Relaxed structures: amorphous Hf43La39Ti18 oxide

A learned potential made each cell by melting and quenching, and DFT then relaxed it at 0 K.

A cell of the glass, with its volume free (Hf15La14O63Ti6), relaxed in r2SCAN+rVV10:
98
Lattice="11.171 0 0 0 11.171 0 0 0 11.171" pbc="T T T"
O 2.221 0.502 0.106
O 7.54 10.283 0.118
Hf 2.807 5.005 0.243
Hf 11.06 3.563 0.349
La 4.317 1.874 0.396
Ti 7.717 3.823 0.525
La 5.685 7.387 0.468
Hf 9.012 8.572 0.546
O 8.983 6.483 0.702
O 4.549 10.484 0.777
O 3.873 6.354 1.007
O 6.226 3.289 1.244
O 0.972 5.025 1.282
O 9.297 3.753 1.61
O 3.215 3.554 1.664
La 0.896 10.167 1.698
O 8.496 0.917 1.773
O 7.436 8.475 1.859
O 0.315 2.535 2.11
O 10.267 8.483 2.163
La 6.421 10.827 2.285
O 4.846 1.482 2.656
O 6.466 5.935 2.734
O 4.921 8.48 2.691
La 9.828 6.074 2.865
Hf 9.734 1.934 2.98
O 2.041 8.1 2.964
Hf 1.735 3.807 3.087
O 2.553 10.691 3.258
La 5.337 4.023 3.365
O 10.642 0.18 3.492
Hf 6.641 7.691 3.566
O 7.87 2.804 3.676
Ti 3.47 9.085 3.655
O 3.123 5.148 3.886
O 0.511 5.08 4.049
Hf 3.678 0.966 4.239
O 7.411 9.869 4.215
O 2.091 2.262 4.253
O 8.417 7.25 4.385
La 9.73 9.286 4.428
O 4.847 10.454 4.424
Hf 1.916 6.692 4.478
O 10.133 2.542 4.891
O 11.159 7.322 5.017
O 4.754 2.461 5.211
Ti 8.48 3.425 5.235
O 3.157 8.163 5.241
O 9.275 5.085 5.525
O 5.893 7.882 5.469
O 6.672 4.242 5.611
La 0.603 0.987 5.806
Hf 6.232 9.89 5.884
O 2.862 0.324 6.033
O 10.75 10.157 6.221
Ti 6.085 2.542 6.451
Hf 10.905 5.827 6.468
O 1.86 6.062 6.516
O 8.006 2.309 6.64
La 7.486 6.516 6.573
O 5.909 0.64 6.792
O 7.765 9.225 7.09
O 4.769 9.703 7.374
O 0.149 4.09 7.459
La 3.438 7.876 7.588
Hf 3.926 0.472 7.727
O 9.708 6.772 7.787
O 5.299 3.04 7.978
O 11.149 0.939 8.141
La 2.411 4.293 8.087
O 5.066 6.089 8.069
O 2.638 2.029 8.203
La 10.1 9.62 8.233
O 7.789 4.944 8.365
O 1.17 8.342 8.401
La 9.439 2.696 8.474
O 2.491 10.696 8.88
O 8.584 0.237 9.014
Hf 5.854 4.644 9.064
La 6.605 10.013 9.142
O 4.791 0.38 9.625
Hf 1.356 1.239 9.579
O 2.06 6.097 9.761
Hf 8.89 6.193 9.77
O 7.786 7.951 9.946
O 4.505 8.666 9.886
Ti 1.103 7.683 10.017
O 4.224 4.148 10.202
O 9.878 4.466 10.161
O 10.453 7.657 10.233
O 1.567 3.273 10.309
O 7.92 2.482 10.48
Ti 3.496 10.091 10.528
O 10.654 1.736 10.629
O 6.967 5.297 10.711
Hf 8.918 0.575 10.976
O 1.981 8.908 11.074
O 10.232 10.194 11.108

A cell of the glass, with its volume free (Hf15La14O65Ti7), relaxed in r2SCAN+rVV10:
101
Lattice="11.2287 0 0 0 11.2287 0 0 0 11.2287" pbc="T T T"
O 5.031 6.501 0.054
Hf 1.946 3.299 0.335
O 11.1 2.953 0.418
O 4.066 3.472 0.41
O 8.978 6.734 0.647
O 2.142 1.336 0.799
O 0.792 9.698 0.842
O 2.436 7.531 1.137
O 8.38 1.88 1.262
Hf 10.611 8.069 1.287
La 7.005 7.667 1.438
La 5.858 2.607 1.548
La 9.459 4.547 1.536
O 7.057 4.72 1.648
La 0.107 0.656 1.694
O 4.019 10.204 1.711
La 3.589 5.631 1.852
O 1.794 4.045 2.203
O 8.986 8.924 2.332
Hf 2.378 9.189 2.255
O 10.855 6.263 2.541
O 5.427 6.689 2.903
Ti 8.479 1.564 3.022
O 7.106 0.224 3.057
O 0.589 8.475 3.177
O 1.776 10.971 3.234
O 4.699 1.742 3.396
O 4.905 4.198 3.362
O 6.501 9.037 3.423
O 9.607 0.116 3.454
O 9.926 2.801 3.561
Hf 6.635 5.187 3.615
Ti 8.166 9.997 3.648
O 8.646 5.234 3.739
O 7.302 2.832 3.801
O 3.44 8.535 3.863
La 4.753 10.872 3.953
Ti 0.291 6.941 4.084
La 1.209 3.537 4.305
O 1.798 5.961 4.642
Hf 5.183 7.808 4.59
Hf 5.056 2.881 5.013
O 6.935 6.831 5.028
Ti 1.321 10.992 5.005
Hf 8.845 3.793 5.099
O 0.633 1.364 5.402
O 3.184 3.231 5.501
O 10.41 7.498 5.452
O 8.25 10.087 5.512
O 6.525 4.327 5.607
O 10.693 4.523 5.567
O 5.368 9.427 5.78
O 2.87 11.067 5.872
O 0.188 9.974 6.027
O 4.595 6.481 6.103
O 5.509 1.298 6.197
O 8.485 2.329 6.515
Hf 2.671 6.179 6.605
O 1.693 7.897 6.562
La 9.876 0.434 6.847
Hf 6.861 6.007 6.86
Ti 11.101 8.276 6.919
Hf 6.965 9.494 7.015
O 8.612 4.894 7.12
La 2.236 2.013 7.44
O 1.657 4.654 7.359
O 7.794 7.743 7.494
Hf 10.879 4.705 7.557
O 10.996 2.659 7.665
La 3.223 9.478 7.662
O 10.881 6.709 8.015
O 4.283 2.941 8.09
Hf 5.576 1.384 8.234
Ti 8.413 3.139 8.238
O 5.378 9.013 8.191
O 10.031 9.396 8.227
O 7.186 11.101 8.176
O 3.841 0.358 8.547
O 3.223 6.761 8.596
O 0.42 0.328 8.675
O 6.045 6.133 8.7
O 6.747 3.103 8.792
O 8.993 1.548 9.041
O 1.27 8.97 9.192
O 9.769 4.104 9.332
O 1.64 2.703 9.628
La 4.403 4.628 9.569
La 9.17 7.279 9.557
Hf 10.888 2.136 9.732
Ti 11.127 10.048 9.72
Hf 5.303 7.803 9.763
O 3.618 8.853 10.23
Hf 2.056 7.297 10.373
O 5.827 0.969 10.507
La 7.962 11.134 10.525
O 6.87 8.736 10.595
O 10.434 0.402 10.826
O 2.354 5.287 10.802
O 9.706 9.201 10.808
O 0.127 7.118 10.868
La 3.686 11.225 10.923

A cell of the glass, with its volume free (Hf16La14O65Ti6), relaxed in r2SCAN+rVV10:
101
Lattice="11.176 0 0 0 11.176 0 0 0 11.176" pbc="T T T"
O 3.492 7.718 0.041
Hf 2.29 9.666 0.002
Hf 9.987 2.765 0.097
La 9.998 10.618 0.185
O 2.454 4.376 0.264
Ti 0.697 4.983 0.405
O 5.086 3.615 0.722
O 6.773 7.646 0.725
Ti 6.045 9.296 0.679
O 4.269 10.305 0.861
O 7.378 10.464 0.935
La 6.551 1.7 1.07
O 1.222 11.07 1.095
O 8.95 1.472 1.152
O 0.573 2.638 1.162
La 9.349 7.178 1.243
O 10.07 4.699 1.35
O 1.499 8.46 1.42
O 3.223 2.043 1.702
Ti 2.884 7.192 1.71
Ti 1.592 1.395 2.043
Hf 3.579 4.061 2.017
O 7.409 5.516 1.986
O 4.49 6.015 1.954
O 9.883 9.397 2.073
O 1.766 5.743 2.199
O 5.83 8.975 2.633
Hf 8.66 4.244 2.88
Hf 6.208 6.961 2.946
O 5.735 0.598 3.042
O 7.485 2.701 3.122
O 3.348 8.3 3.141
Hf 4.314 10.346 3.086
La 8.052 10.094 3.331
O 0.191 0.929 3.439
O 7.976 7.763 3.529
La 0.663 9.46 3.457
O 1.937 3.562 3.638
O 10.786 6.96 3.641
O 2.587 11.152 3.56
O 4.76 3.457 3.728
O 10.444 3.735 3.797
Hf 0.707 5.379 4.034
Hf 6.205 2.016 4.56
Ti 0.21 2.271 4.582
O 8.33 5.152 4.591
O 5.265 6.677 4.664
O 9.819 9.657 4.94
Hf 3.319 3.102 5.145
O 2.191 6.136 5.136
O 4.685 9.737 5.084
O 7.209 0.261 5.239
Hf 3.487 7.709 5.202
O 1.951 9.028 5.465
O 4.495 1.54 5.555
La 9.24 7.321 5.588
O 1.693 1.982 5.675
O 9.973 1.966 5.678
O 10.946 4.965 5.895
Hf 9.119 3.877 6.038
O 7.14 3.04 6.064
La 2.753 11.019 6.224
O 7.179 8.461 6.538
Hf 6.264 10.197 6.46
O 3.703 4.262 6.623
La 9.783 10.902 6.839
La 5.724 5.54 6.985
O 4.115 7.488 7.064
O 8.281 5.504 7.254
O 0.829 0.214 7.643
La 1.554 5.214 7.605
O 4.814 11.022 7.628
O 9.927 8.707 7.755
O 9.265 3.176 7.931
O 7.634 10.876 7.923
La 7.189 2.168 8.416
O 10.644 6.154 8.361
O 1.744 7.412 8.496
O 1.713 2.812 8.554
O 5.871 3.975 8.805
La 7.699 8.272 8.945
Hf 9.278 4.911 9.031
Ti 1.13 1.222 9.088
O 3.424 5.436 9.136
O 5.759 6.889 9.05
Hf 3.721 7.41 9.081
Hf 11.127 7.937 9.223
O 3.277 9.425 9.365
Hf 4.59 10.932 9.568
La 3.758 3.212 9.787
O 2.753 0.729 9.939
O 10.636 1.342 9.958
O 5.956 9.537 9.997
O 0.667 9.693 10.041
O 5.613 1.41 10.077
O 10.997 4.204 10.108
O 8.334 6.203 10.181
O 8.224 3.445 10.442
O 9.479 8.551 10.484
La 6.258 5.426 10.877
O 0.31 6.632 11.013

A cell of the glass, with its volume free (Hf15La14O65Ti7), relaxed in r2SCAN+rVV10:
101
Lattice="11.1232 0 0 0 11.1232 0 0 0 11.1232" pbc="T T T"
O 9.479 1.391 0.114
O 5.133 9.022 0.059
O 0.724 3.831 0.29
O 3.036 0.064 0.428
O 5.198 1.593 0.38
Ti 5.096 5.076 0.384
La 10.186 8.023 0.392
O 6.601 3.759 0.484
O 1.287 9.309 0.691
O 7.691 8.809 0.769
O 6.779 6.194 1.023
O 0.974 6.579 1.088
O 0.732 0.969 1.171
La 2.803 2.564 1.236
Ti 5.96 7.89 1.243
Hf 8.211 4.88 1.431
O 4.446 6.664 1.405
Hf 2.623 7.678 1.446
O 9.567 6.263 1.763
O 9.516 10.401 1.888
Hf 6.227 2.301 1.972
O 8.245 2.668 2.07
O 4.768 3.774 2.109
Hf 9.964 1.297 2.157
Ti 7.71 9.844 2.278
Hf 1.692 10.597 2.334
O 6.524 0.2 2.365
O 6.1 8.783 2.76
O 3.145 9.207 2.793
La 0.36 5.19 2.88
O 2.398 6.554 3.137
O 2.981 0.773 3.217
O 2.112 3.667 3.152
O 0.48 8.925 3.196
O 10.436 2.917 3.343
O 8.083 4.812 3.501
O 0.241 0.297 3.56
O 8.553 8.914 3.682
Ti 10.189 9.872 3.793
O 8.828 0.818 3.942
La 4.826 10.485 3.926
O 6.336 2.457 4.022
La 3.969 5.067 4.103
Hf 8.471 2.955 4.257
O 4.792 7.327 4.661
La 1.396 2.102 4.803
O 0.04 6.35 4.894
La 2.064 8.032 4.907
La 8.786 6.503 5.181
O 3.636 3.02 5.568
O 6.414 9.49 5.551
O 10.116 9.749 5.59
O 9.436 4.042 5.701
O 5.911 4.767 5.732
Hf 5.551 2.723 5.914
O 2.604 6.113 5.994
La 8.028 11.06 6.013
Ti 5.463 8.041 6.077
O 5.232 0.702 6.223
O 7.693 2.295 6.273
O 3.8 9.268 6.258
O 1.068 3.759 6.415
O 10.258 1.427 6.589
O 2.13 0.717 6.724
Hf 0.745 5.693 6.744
O 7.142 7.09 6.762
Ti 9.428 2.889 7.139
O 1.039 8.109 7.114
O 9.93 6.269 7.254
Hf 3.827 10.998 7.428
La 0.158 10.296 7.479
Hf 6.06 5.407 7.642
O 5.169 3.474 7.844
O 5.003 7.169 7.796
La 2.655 3.075 7.991
O 7.77 4.506 8.209
O 8.583 10.234 8.202
La 2.922 7.843 8.443
O 10.462 3.833 8.493
O 1.937 5.338 8.526
O 4.895 9.825 8.736
O 8.795 1.833 8.865
O 2.183 10.165 8.893
O 4.196 1.187 9.005
Hf 9.325 5.651 9.049
La 6.899 8.645 9.079
O 1.014 1.694 9.564
La 6.539 2.708 9.561
Ti 8.784 0.216 9.733
O 5.583 5.315 9.772
O 8.426 7.218 9.831
O 10.999 6.438 9.882
O 10.501 10.331 9.936
O 7.002 0.047 10.163
Hf 10.521 2.837 10.258
Hf 1.572 5.525 10.527
Hf 1.259 10.993 10.476
Hf 4.779 10.981 10.515
O 2.792 7.147 10.588
O 9.147 4.309 10.774
O 3.378 4.405 10.969

A cell of the glass, with its volume free (Hf16La14O65Ti6), relaxed in r2SCAN+rVV10:
101
Lattice="11.11 0 0 0 11.11 0 0 0 11.11" pbc="T T T"
O 5.242 1.565 0.103
La 0.95 7.352 0.116
O 2.726 2.813 0.26
O 2.737 5.762 0.339
O 10.687 5.511 0.369
O 1.407 0.69 0.635
La 10.38 10.527 0.795
O 8.447 1.301 0.889
Hf 3.481 0.839 1.011
O 6.686 5.484 0.992
Hf 8.772 5.081 1.15
O 8.049 9.228 1.183
Hf 5.671 3.425 1.296
La 4.829 6.876 1.251
La 1.087 4.175 1.638
O 4.302 10.058 1.588
La 6.586 10.988 1.686
O 10.318 8.401 2.045
O 1.697 8.805 1.979
O 7.481 3.546 2.227
O 9.984 3.752 2.231
O 4.933 1.801 2.447
O 4.552 4.675 2.39
Ti 9.044 2.11 2.511
O 10.365 0.801 2.606
O 8.805 6.193 2.808
O 2.798 0.506 2.946
Hf 8.312 8.215 2.894
Ti 3.081 9.6 2.892
O 6.43 7.264 3.026
O 0.947 6.213 3.237
O 3.808 7.83 3.252
O 7.614 1.289 3.463
Hf 0.39 8.095 3.67
O 1.427 3.479 3.796
O 6.981 9.576 3.991
La 0.867 1.255 4.227
La 6.889 5.05 4.216
Hf 4.672 1.289 4.4
O 4.384 10.145 4.412
O 9.644 2.519 4.465
La 3.264 5.007 4.458
Hf 5.405 8.217 4.531
O 9.529 8.6 4.482
O 1.605 9.614 4.45
La 10.527 4.785 4.697
O 4.876 3.214 4.865
Ti 8.063 1.793 5.195
O 5.141 6.175 5.253
O 3.119 0.953 5.635
O 8.665 5.866 5.589
O 6.187 0.845 5.675
O 0.095 7.319 5.679
O 7.471 3.344 5.848
Hf 2.891 10.001 6.02
O 8.712 0.378 6.143
O 6.908 8.083 6.072
O 4.023 8.447 6.165
Hf 9.187 7.607 6.301
Hf 7.159 10.142 6.286
O 2.755 3.424 6.448
O 0.706 1.172 6.477
O 2.346 6.223 6.513
O 0.176 4.522 6.907
La 5.587 3.313 7.285
O 1.25 9.437 7.311
Ti 1.911 4.674 7.449
O 8.698 9.289 7.44
Hf 2.404 1.655 7.509
Hf 1.025 7.412 7.563
La 4.861 7.06 7.726
O 3.373 10.817 7.847
La 10.348 11.105 7.811
O 6.061 10.06 7.945
O 6.615 5.307 8.036
O 10.204 7.107 8.041
O 3.848 4.995 8.295
O 4.101 2.055 8.611
O 9.607 2.314 8.584
O 6.728 1.638 8.76
O 1.751 3.258 8.929
O 1.253 0.675 9.009
O 1.292 5.827 9.018
O 2.698 8.134 8.995
La 10.179 4.629 9.081
Hf 5.165 0.339 9.243
Ti 2.21 9.881 9.226
La 7.722 8.896 9.748
Hf 8.312 1.777 9.928
O 9.144 10.96 9.869
Hf 6.815 5.468 9.987
O 5.784 7.227 10.013
Hf 3.208 4.393 10.05
O 0.618 9.395 10.122
Ti 1.23 1.935 10.4
O 8.514 6.42 10.404
O 3.447 10.769 10.354
O 8.126 3.792 10.517
O 6.324 10.417 10.547
O 5.126 4.263 10.58
O 10.936 2.81 10.914

A cell of the glass, with its volume free (Hf15La14O65Ti7), relaxed in r2SCAN+rVV10:
101
Lattice="11.1091 0 0 0 11.1091 0 0 0 11.1091" pbc="T T T"
O 2.002 9.764 0.027
O 9.055 3.839 0.162
La 4.433 6.478 0.262
Hf 0.558 7.772 0.338
O 2.76 4.745 0.391
Ti 7.96 8.043 0.434
O 0.21 0.806 0.497
Ti 10.56 2.696 0.564
Hf 4.101 3.179 0.563
O 7.349 9.716 0.936
O 6.7 6.857 0.984
Hf 7.421 2.954 1.056
O 9.486 7.947 1.434
O 9.121 1.83 1.657
La 2.286 0.531 1.809
La 9.592 10.601 1.802
O 5.602 2.191 1.857
O 0.266 3.443 1.917
O 0.626 6.639 1.909
O 3.456 7.302 2.111
O 4.18 10.153 2.122
O 4.59 4.652 2.225
O 3.037 2.682 2.337
O 7.749 4.091 2.645
O 0.608 9.56 2.603
La 2.004 5.057 2.792
La 6.358 5.969 3.147
Ti 3.906 8.659 3.165
La 6.33 10.994 3.159
Ti 4.593 3.086 3.427
O 5.621 8.406 3.685
O 10.561 0.413 3.83
La 9.694 3.006 3.772
La 10.092 7.512 3.759
O 8.258 9.652 3.956
O 2.129 0.616 4.241
O 7.847 1.353 4.196
O 5.136 1.624 4.343
Ti 0.841 10.32 4.257
O 2.67 9.076 4.508
O 5.768 4.186 4.588
O 7.897 7.003 4.571
O 9.883 5.249 4.656
O 3.697 6.466 4.744
O 0.93 6.635 4.773
O 3.34 3.569 4.91
O 0.802 3.494 4.957
Hf 6.878 8.606 5.408
O 6.035 10.496 5.367
Hf 6.656 2.403 5.51
O 0.002 9.293 5.482
Hf 2.141 2.005 5.703
La 9.172 11.079 5.729
O 8.383 3.312 5.783
Hf 2.399 7.507 5.756
Hf 0.239 5.093 6.049
Hf 4.276 4.987 6.108
O 5.835 6.494 6.21
La 8.056 5.438 6.316
O 0.334 1.22 6.378
O 8.404 9.037 6.659
O 3.72 0.975 6.824
O 2.172 5.571 6.764
O 5.525 3.553 6.923
O 7.106 1.057 6.95
O 5.699 8.867 7.123
O 10.061 6.478 7.173
Hf 5.445 10.884 7.309
O 3.263 7.926 7.609
O 2.065 2.832 7.673
O 10.655 4.016 7.667
Hf 0.076 2.107 8.171
Hf 5.467 7.189 8.168
O 4.324 5.488 8.285
La 9.946 8.485 8.292
O 9.637 0.828 8.576
O 6.852 5.752 8.654
O 1.145 9.333 8.712
Hf 3.331 1.525 8.806
O 7.697 3.257 8.802
O 5.447 1.623 8.883
Hf 5.749 3.889 8.897
O 3.863 10.487 8.902
O 6.755 10.515 8.911
Hf 7.686 1.236 8.983
O 1.4 0.867 9.156
La 1.882 4.974 9.25
Ti 2.864 8.809 9.165
La 9.19 5.151 9.481
O 3.765 3.393 9.589
O 8.364 7.643 9.826
O 4.839 8.205 9.836
O 0.236 3.218 10.048
O 11.005 6.55 10.054
Ti 0.723 10.61 10.231
O 2.354 7.333 10.327
O 10.464 9.451 10.694
La 5.455 10.671 10.784
O 7.287 1.234 10.942
O 3.589 1.269 11.046
O 5.919 4.012 10.999
